Relaxed structures: P-4m2 AlGaAs2(100) [zincblende (110)] on P42/mnm SnO2(110)

3 cells of AlGaAs2(100) on 3 of SnO2(110), with [011] along [1-10]; the film is strained by −1.9% and −3.2% in the plane and +1.7% along its normal. The learned potential PET-MAD placed the film on the substrate, for up to three pairs of terminations. DFT then relaxed up to 6 Å on each side of the interface, with the rest of the substrate held and the rest of the film rigid, and the same atoms of each slab alone.

The interface (18 Al, 36 As, 18 Ga, 72 O and 36 Sn atoms), relaxed in r2SCAN+rVV10:
180
Lattice="0 6.7203 0 -9.6145 0 0 0 0 57.6" pbc="T T F"
O -6.411 0 7.048
O -3.206 0 7.048
O -0.001 0 7.048
O -8.012 2.111 8.222
O -4.807 2.111 8.222
O -1.602 2.111 8.222
O -8.013 4.6 8.219
O -4.808 4.6 8.219
O -1.603 4.6 8.219
Sn -8.012 6.716 8.214
Sn -4.808 6.716 8.214
Sn -1.603 6.716 8.214
Sn -6.411 3.356 8.484
Sn -3.206 3.356 8.484
Sn -0.001 3.356 8.484
O -9.613 6.716 9.661
O -6.408 6.716 9.661
O -3.203 6.716 9.661
O -6.41 3.359 10.477
O -3.205 3.359 10.477
O -0.001 3.359 10.477
Sn -6.41 6.718 11.708
Sn -3.205 6.718 11.708
Sn 0 6.718 11.708
O -8.012 1.313 11.755
O -4.807 1.313 11.755
O -1.602 1.313 11.755
Sn -8.012 3.358 11.797
Sn -4.808 3.358 11.797
Sn -1.603 3.358 11.797
O -8.012 5.403 11.756
O -4.807 5.403 11.756
O -1.603 5.403 11.756
O -6.41 3.36 13.054
O -3.205 3.36 13.054
O 0 3.36 13.054
O -6.41 0 13.802
O -3.205 0 13.802
O 0 0 13.802
Sn -8.012 0 15.108
Sn -4.807 0 15.108
Sn -1.602 0 15.108
O -8.012 2.054 15.108
O -4.807 2.054 15.108
O -1.602 2.054 15.108
Sn -6.41 3.36 15.108
Sn -3.205 3.36 15.108
Sn 0 3.36 15.108
O -8.012 4.666 15.108
O -4.807 4.666 15.108
O -1.602 4.666 15.108
O -6.41 0 16.414
O -3.205 0 16.414
O 0 0 16.414
O -6.41 3.36 17.162
O -3.205 3.36 17.162
O 0 3.36 17.162
Sn -6.41 0 18.468
Sn -3.205 0 18.468
Sn 0 0 18.468
O -8.012 1.306 18.468
O -4.807 1.306 18.468
O -1.602 1.306 18.468
Sn -8.012 3.36 18.468
Sn -4.807 3.36 18.468
Sn -1.602 3.36 18.468
O -8.012 5.414 18.468
O -4.807 5.414 18.468
O -1.602 5.414 18.468
O -6.41 3.36 19.774
O -3.205 3.36 19.774
O 0 3.36 19.774
O -6.41 0 20.522
O -3.205 0 20.522
O 0 0 20.522
Sn -8.011 0.005 21.819
O -8.001 2.06 21.812
O -4.819 2.059 21.836
O -1.605 2.062 21.824
Sn -9.608 3.36 21.792
Sn -6.412 3.373 21.815
Sn -3.213 3.358 21.813
O -8.013 4.669 21.802
O -4.805 4.667 21.812
Sn -4.798 0.001 21.853
Sn -1.607 0.004 21.861
O -1.607 4.663 21.851
O -9.595 0.017 23.136
O -6.417 6.689 23.129
O -3.204 0.022 23.183
O -9.579 3.362 23.818
O -6.437 3.418 23.875
O -3.246 3.35 23.866
Sn -1.597 3.432 25.028
O -7.967 1.328 25.122
O -4.876 1.319 25.114
O -1.543 1.404 25.105
Sn -8.024 3.384 25.138
O -4.809 5.33 25.107
O -1.54 5.462 25.124
Sn -9.597 0.08 25.205
Sn -4.859 3.328 25.179
O -8.039 5.429 25.207
Sn -6.391 6.64 25.18
Sn -3.176 0.066 25.302
O -0.031 3.655 26.388
O -3.188 3.265 26.476
O -6.507 3.13 26.585
As -9.225 1.14 27.947
Al -6.869 1.96 27.918
Al -3.604 6.335 27.912
As -6.012 6.417 27.887
Al -0.388 3.405 28.086
As -2.77 4.025 28.128
Ga -6.831 5.184 29.893
Ga -0.397 0.342 30.046
As -2.812 0.504 30.018
Ga -3.674 2.759 30.028
As -6.075 2.891 30.002
As -9.229 4.782 29.972
As -9.24 1.539 32.025
Al -6.836 1.706 32.001
Al -0.403 3.81 32.044
As -2.826 3.868 32.027
Al -3.651 6.133 32.019
As -6.06 6.152 32.006
As -2.844 0.488 34.052
Ga -0.427 0.521 34.054
As -6.049 2.728 34.052
Ga -3.632 2.761 34.054
As -9.254 4.968 34.052
Ga -6.837 5.001 34.054
As -9.239 1.608 36.086
Al -6.827 1.638 36.085
As -2.83 3.848 36.086
Al -0.418 3.878 36.085
As -6.035 6.088 36.086
Al -3.622 6.118 36.085
As -2.844 0.488 38.117
Ga -0.427 0.521 38.119
As -6.049 2.728 38.117
Ga -3.632 2.761 38.119
As -9.254 4.968 38.117
Ga -6.837 5.001 38.119
As -9.239 1.608 40.151
Al -6.827 1.638 40.15
As -2.83 3.848 40.151
Al -0.418 3.878 40.15
As -6.035 6.088 40.151
Al -3.622 6.118 40.15
As -2.844 0.488 42.182
Ga -0.427 0.521 42.184
As -6.049 2.728 42.182
Ga -3.632 2.761 42.184
As -9.254 4.968 42.182
Ga -6.837 5.001 42.184
As -9.239 1.608 44.215
Al -6.827 1.638 44.215
As -2.83 3.848 44.215
Al -0.418 3.878 44.215
As -6.035 6.088 44.215
Al -3.622 6.118 44.215
Ga -0.432 0.497 46.219
Ga -3.636 2.737 46.219
Ga -6.841 4.977 46.219
As -2.856 0.45 46.275
As -6.061 2.69 46.275
As -9.266 4.931 46.275
As -9.237 1.606 48.241
As -2.827 3.846 48.241
As -6.032 6.086 48.241
Al -6.818 1.642 48.387
Al -0.408 3.882 48.387
Al -3.613 6.122 48.387
Ga -0.671 0.161 49.851
Ga -3.876 2.401 49.851
Ga -7.081 4.641 49.851
As -2.947 0.321 50.571
As -6.152 2.561 50.571
As -9.356 4.801 50.571

The strained slab of P-4m2 AlGaAs2(100) [zincblende (110)] alone (18 Al, 36 As and 18 Ga atoms), relaxed in r2SCAN+rVV10:
72
Lattice="0 6.7203 0 -9.6145 0 0 0 0 36" pbc="T T F"
As -9.348 1.47 6.554
As -2.939 3.71 6.554
As -6.144 5.95 6.554
Al -7.059 1.328 7.238
Al -0.649 3.568 7.238
Al -3.854 5.808 7.238
Ga -0.392 0.574 8.76
Ga -3.597 2.814 8.76
Ga -6.801 5.054 8.76
As -2.82 0.522 8.873
As -6.025 2.762 8.873
As -9.23 5.002 8.873
As -9.243 1.627 10.863
Al -6.823 1.669 10.908
As -2.834 3.867 10.863
Al -0.413 3.909 10.908
As -6.038 6.107 10.863
Al -3.618 6.149 10.908
As -2.824 0.523 12.92
Ga -0.407 0.556 12.922
As -6.029 2.763 12.92
Ga -3.612 2.796 12.922
As -9.234 5.003 12.92
Ga -6.817 5.037 12.922
As -9.22 1.643 14.953
Al -6.807 1.673 14.953
As -2.81 3.883 14.953
Al -0.398 3.913 14.953
As -6.015 6.123 14.953
Al -3.603 6.154 14.953
As -2.824 0.523 16.985
Ga -0.407 0.556 16.986
As -6.029 2.763 16.985
Ga -3.612 2.796 16.986
As -9.234 5.003 16.985
Ga -6.817 5.037 16.986
As -9.22 1.643 19.018
Al -6.807 1.673 19.018
As -2.81 3.883 19.018
Al -0.398 3.913 19.018
As -6.015 6.123 19.018
Al -3.603 6.154 19.018
As -2.824 0.523 21.05
As -6.029 2.763 21.05
As -9.234 5.003 21.05
Ga -0.407 0.556 21.051
Ga -3.612 2.796 21.051
Ga -6.817 5.037 21.051
As -9.22 1.643 23.083
Al -6.807 1.673 23.083
As -2.81 3.883 23.083
Al -0.398 3.913 23.083
As -6.015 6.123 23.083
Al -3.603 6.154 23.083
As -2.837 0.485 25.142
Ga -0.412 0.532 25.086
As -6.041 2.726 25.142
Ga -3.617 2.772 25.086
As -9.246 4.966 25.142
Ga -6.821 5.012 25.086
As -9.217 1.641 27.108
As -2.808 3.881 27.108
As -6.012 6.121 27.108
Al -6.798 1.677 27.255
Al -0.388 3.917 27.255
Al -3.593 6.158 27.255
Ga -0.651 0.196 28.719
Ga -3.856 2.436 28.719
Ga -7.061 4.676 28.719
As -2.927 0.356 29.439
As -6.132 2.596 29.439
As -9.337 4.836 29.439

The interface (18 Al, 36 As, 18 Ga, 72 O and 36 Sn atoms), relaxed in r2SCAN+rVV10:
180
Lattice="0 6.7203 0 -9.6145 0 0 0 0 57.6" pbc="T T F"
O -6.411 0 7.041
O -3.206 0 7.041
O -0.001 0 7.041
O -8.012 2.111 8.214
O -4.807 2.111 8.214
O -1.602 2.111 8.214
O -8.013 4.6 8.212
O -4.808 4.6 8.212
O -1.603 4.6 8.212
Sn -8.012 6.716 8.207
Sn -4.808 6.716 8.207
Sn -1.603 6.716 8.207
Sn -6.411 3.356 8.477
Sn -3.206 3.356 8.477
Sn -0.001 3.356 8.477
O -9.613 6.716 9.654
O -6.408 6.716 9.654
O -3.203 6.716 9.654
O -6.41 3.359 10.47
O -3.205 3.359 10.47
O -0.001 3.359 10.47
O -8.012 1.313 11.747
O -4.807 1.313 11.747
O -1.602 1.313 11.747
O -8.012 5.403 11.749
O -4.807 5.403 11.749
O -1.603 5.403 11.749
Sn -6.41 6.718 11.701
Sn -3.205 6.718 11.701
Sn 0 6.718 11.701
Sn -8.012 3.358 11.79
Sn -4.808 3.358 11.79
Sn -1.603 3.358 11.79
O -6.41 3.36 13.047
O -3.205 3.36 13.047
O 0 3.36 13.047
O -6.41 0 13.794
O -3.205 0 13.794
O 0 0 13.794
Sn -8.012 0 15.101
Sn -4.807 0 15.101
Sn -1.602 0 15.101
O -8.012 2.054 15.101
O -4.807 2.054 15.101
O -1.602 2.054 15.101
Sn -6.41 3.36 15.101
Sn -3.205 3.36 15.101
Sn 0 3.36 15.101
O -8.012 4.666 15.101
O -4.807 4.666 15.101
O -1.602 4.666 15.101
O -6.41 0 16.407
O -3.205 0 16.407
O 0 0 16.407
O -6.41 3.36 17.155
O -3.205 3.36 17.155
O 0 3.36 17.155
Sn -6.41 0 18.461
Sn -3.205 0 18.461
Sn 0 0 18.461
O -8.012 1.306 18.461
O -4.807 1.306 18.461
O -1.602 1.306 18.461
Sn -8.012 3.36 18.461
Sn -4.807 3.36 18.461
Sn -1.602 3.36 18.461
O -8.012 5.414 18.461
O -4.807 5.414 18.461
O -1.602 5.414 18.461
O -6.41 3.36 19.767
O -3.205 3.36 19.767
O 0 3.36 19.767
O -6.41 0 20.515
O -3.205 0 20.515
O 0 0 20.515
Sn -8.017 0.003 21.842
Sn -4.806 0.005 21.809
Sn -1.595 0.001 21.837
O -8.015 2.061 21.82
O -4.796 2.058 21.805
O -1.614 2.059 21.832
Sn -6.403 3.359 21.788
Sn -3.208 3.373 21.81
Sn -0.008 3.358 21.809
O -8.017 4.663 21.847
O -4.809 4.67 21.796
O -1.599 4.666 21.809
O -6.396 0.015 23.124
O -3.21 6.69 23.119
O -9.613 0.023 23.166
O -6.371 3.356 23.815
O -0.037 3.345 23.869
O -3.233 3.417 23.872
Sn -8 3.428 25.032
O -4.762 1.32 25.109
O -1.658 1.308 25.122
O -7.966 1.391 25.123
O -1.59 5.34 25.096
O -7.965 5.468 25.136
Sn -6.393 0.077 25.182
Sn -1.658 3.326 25.178
Sn -4.816 3.379 25.157
O -4.836 5.433 25.198
Sn -3.189 6.643 25.164
Sn -9.592 0.057 25.268
O -6.447 3.647 26.374
O -9.601 3.267 26.473
O -3.283 3.158 26.57
Ga -0.37 6.372 27.848
As -6.033 1.126 27.938
As -2.804 6.375 27.854
Ga -3.679 1.895 28.002
As -9.229 4.03 28.118
Ga -6.87 3.369 28.179
Al -3.643 5.181 29.864
Al -6.835 0.336 30.038
As -9.24 0.501 30.006
Al -0.49 2.742 30.026
As -2.881 2.899 30.038
As -6.036 4.791 29.995
As -6.057 1.528 32.019
Ga -3.654 1.687 32.015
As -9.258 3.855 32.021
As -2.881 6.13 31.99
Ga -0.465 6.126 32.015
Ga -6.831 3.803 32.055
As -9.262 0.485 34.052
Al -6.85 0.516 34.052
As -2.853 2.725 34.052
Al -0.441 2.756 34.052
As -6.057 4.966 34.052
Al -3.645 4.996 34.052
As -6.072 1.605 36.083
Ga -3.655 1.639 36.085
As -9.277 3.845 36.083
Ga -6.86 3.879 36.085
As -2.867 6.086 36.083
Ga -0.45 6.119 36.085
As -9.262 0.485 38.117
Al -6.85 0.516 38.117
As -2.853 2.725 38.117
Al -0.441 2.756 38.117
As -6.057 4.966 38.117
Al -3.645 4.996 38.117
As -6.072 1.605 40.148
Ga -3.655 1.639 40.15
As -9.277 3.845 40.148
Ga -6.86 3.879 40.15
As -2.867 6.086 40.148
Ga -0.45 6.119 40.15
As -9.262 0.485 42.182
Al -6.85 0.516 42.181
As -2.853 2.725 42.182
Al -0.441 2.756 42.181
As -6.057 4.966 42.182
Al -3.645 4.996 42.181
As -6.072 1.605 44.213
Ga -3.655 1.639 44.215
As -9.277 3.845 44.213
Ga -6.86 3.879 44.215
As -2.867 6.086 44.213
Ga -0.45 6.119 44.215
Al -6.866 0.513 46.225
Al -0.456 2.753 46.225
Al -3.661 4.993 46.225
As -9.283 0.477 46.263
As -2.874 2.717 46.263
As -6.078 4.957 46.263
As -6.067 1.601 48.253
As -9.272 3.842 48.253
As -2.863 6.082 48.253
Ga -3.638 1.653 48.369
Ga -6.843 3.893 48.369
Ga -0.433 6.133 48.369
Al -7.106 0.168 49.89
Al -0.696 2.408 49.89
Al -3.901 4.648 49.89
As -9.394 0.311 50.573
As -2.984 2.551 50.573
As -6.189 4.791 50.573

The strained slab of P-4m2 AlGaAs2(100) [zincblende (110)] alone (18 Al, 36 As and 18 Ga atoms), relaxed in r2SCAN+rVV10:
72
Lattice="0 6.7203 0 -9.6145 0 0 0 0 36" pbc="T T F"
As -6.146 1.487 6.558
As -9.351 3.727 6.559
As -2.941 5.967 6.558
Ga -3.865 1.333 7.275
Ga -7.07 3.572 7.275
Ga -0.66 5.813 7.275
Al -6.814 0.569 8.746
Al -0.405 2.809 8.746
Al -3.61 5.049 8.745
As -9.234 0.53 8.891
As -2.825 2.77 8.891
As -6.03 5.01 8.89
As -6.057 1.615 10.852
Ga -3.635 1.659 10.914
As -9.262 3.854 10.852
Ga -6.84 3.899 10.914
As -2.853 6.095 10.851
Ga -0.43 6.139 10.914
As -9.237 0.525 12.916
Al -6.825 0.556 12.916
As -2.828 2.765 12.916
Al -0.415 2.796 12.916
As -6.032 5.006 12.916
Al -3.62 5.036 12.916
As -6.047 1.645 14.948
Ga -3.63 1.679 14.949
As -9.252 3.886 14.948
Ga -6.835 3.919 14.949
As -2.842 6.126 14.948
Ga -0.425 6.159 14.949
As -9.237 0.525 16.981
Al -6.825 0.556 16.981
As -2.828 2.765 16.981
Al -0.415 2.796 16.981
As -6.032 5.006 16.981
Al -3.62 5.036 16.981
As -6.047 1.645 19.013
Ga -3.63 1.679 19.014
As -9.252 3.886 19.013
Ga -6.835 3.919 19.014
As -2.842 6.126 19.013
Ga -0.425 6.159 19.014
As -9.237 0.525 21.046
Al -6.825 0.556 21.046
As -2.828 2.765 21.046
Al -0.415 2.796 21.046
As -6.032 5.006 21.046
Al -3.62 5.036 21.046
As -6.047 1.645 23.078
Ga -3.63 1.679 23.079
As -9.252 3.886 23.078
Ga -6.835 3.919 23.079
As -2.842 6.126 23.078
Ga -0.425 6.159 23.079
As -9.258 0.517 25.127
Al -6.841 0.553 25.09
As -2.848 2.757 25.127
Al -0.431 2.793 25.09
As -6.053 4.997 25.127
Al -3.636 5.033 25.09
As -6.042 1.641 27.118
As -9.247 3.882 27.118
As -2.837 6.122 27.118
Ga -3.613 1.693 27.234
Ga -6.818 3.933 27.234
Ga -0.408 6.173 27.234
Al -7.081 0.208 28.755
Al -0.671 2.448 28.755
Al -3.876 4.688 28.755
As -9.368 0.351 29.438
As -2.959 2.591 29.438
As -6.164 4.831 29.438
